Relaxed structures from a DFT study of an adlayer of HCOO on Cu(111)

They can include metastable forms and reference structures, such as a clean host or a free molecule. Learned potentials proposed many of the starting structures, and made any amorphous part.

A slab (C9Cu64H9O18), relaxed in rev-vdW-DF2 with the first 32 atoms held:
100
Lattice="10.2041 0 0 -5.102 8.837 0 0 0 22.5" pbc="T T F"
Cu 1.276 0.736 6
Cu 3.826 0.736 6
Cu 6.378 0.736 6
Cu 8.929 0.736 6
Cu 0 2.946 6
Cu 2.551 2.946 6
Cu 5.102 2.946 6
Cu 7.653 2.946 6
Cu -1.276 5.155 6
Cu 1.275 5.155 6
Cu 3.826 5.155 6
Cu 6.378 5.155 6
Cu -2.551 7.364 6
Cu 0 7.364 6
Cu 2.551 7.364 6
Cu 5.102 7.364 6
Cu 0 0 8.083
Cu 2.551 0 8.083
Cu 5.102 0 8.083
Cu 7.653 0 8.083
Cu -1.276 2.209 8.083
Cu 1.275 2.209 8.083
Cu 3.826 2.209 8.083
Cu 6.378 2.209 8.083
Cu -2.551 4.418 8.083
Cu 0 4.418 8.083
Cu 2.551 4.418 8.083
Cu 5.102 4.418 8.083
Cu -3.827 6.628 8.083
Cu -1.276 6.628 8.083
Cu 1.276 6.628 8.083
Cu 3.826 6.628 8.083
Cu 0.028 1.49 10.109
Cu 1.266 3.709 10.145
Cu 2.552 5.887 10.136
Cu 3.827 8.089 10.102
Cu 5.101 1.446 10.182
Cu 2.582 1.48 10.19
Cu 7.649 1.476 10.159
Cu -1.305 3.706 10.165
Cu 3.802 3.674 10.151
Cu 6.38 3.683 10.186
Cu -2.572 5.91 10.245
Cu -0.041 5.908 10.196
Cu 5.104 5.861 10.156
Cu -3.806 8.097 10.171
Cu 1.25 8.088 10.169
Cu -1.297 8.099 10.263
Cu 9.007 0.709 12.085
Cu 5.075 2.935 12.131
Cu -0.027 2.956 12.122
Cu 2.58 7.378 12.134
Cu 5.052 7.35 12.12
Cu 1.254 0.77 12.166
Cu 6.46 0.75 12.226
Cu 2.474 2.979 12.223
Cu 3.805 5.125 12.188
Cu 1.275 5.207 12.165
Cu 7.66 2.848 12.263
Cu -1.28 5.089 12.3
Cu 6.283 5.145 12.302
Cu 0.034 7.361 12.318
Cu 3.848 0.805 12.362
Cu -2.603 7.396 12.441
O 5.322 0.063 13.697
O 2.398 0.433 13.733
O 7.358 4.2 13.687
O -1.278 6.498 13.709
O 5.988 6.833 13.732
O 9.581 0.506 14.006
O 4.795 2.811 14.035
O -0.184 3.233 14.048
O 3.972 4.893 14.133
O 1.295 5.61 14.076
O 2.728 7.332 14.071
O 7.584 1.5 14.161
O 2.047 3.074 14.169
C 8.597 0.947 14.667
C 0.911 3.272 14.677
C 4.311 3.8 14.663
C 2.061 6.427 14.654
C 5.547 0.273 15.032
C 2.268 0.746 15.047
C 7.325 4.043 15.032
C 5.633 6.984 15.03
C -1.242 6.508 15.081
H 4.603 6.665 15.226
H 1.215 0.879 15.335
H 5.48 1.325 15.31
H -2.005 3.504 15.414
H -1.604 7.452 15.504
H 4.166 3.679 15.747
O 6.436 4.477 15.729
O -0.885 5.564 15.737
H 2.162 6.337 15.747
H 8.635 0.846 15.771
O 3.194 0.856 15.814
H 0.857 3.448 15.767
O 0.699 8.205 15.792
O -3.835 7.43 15.88
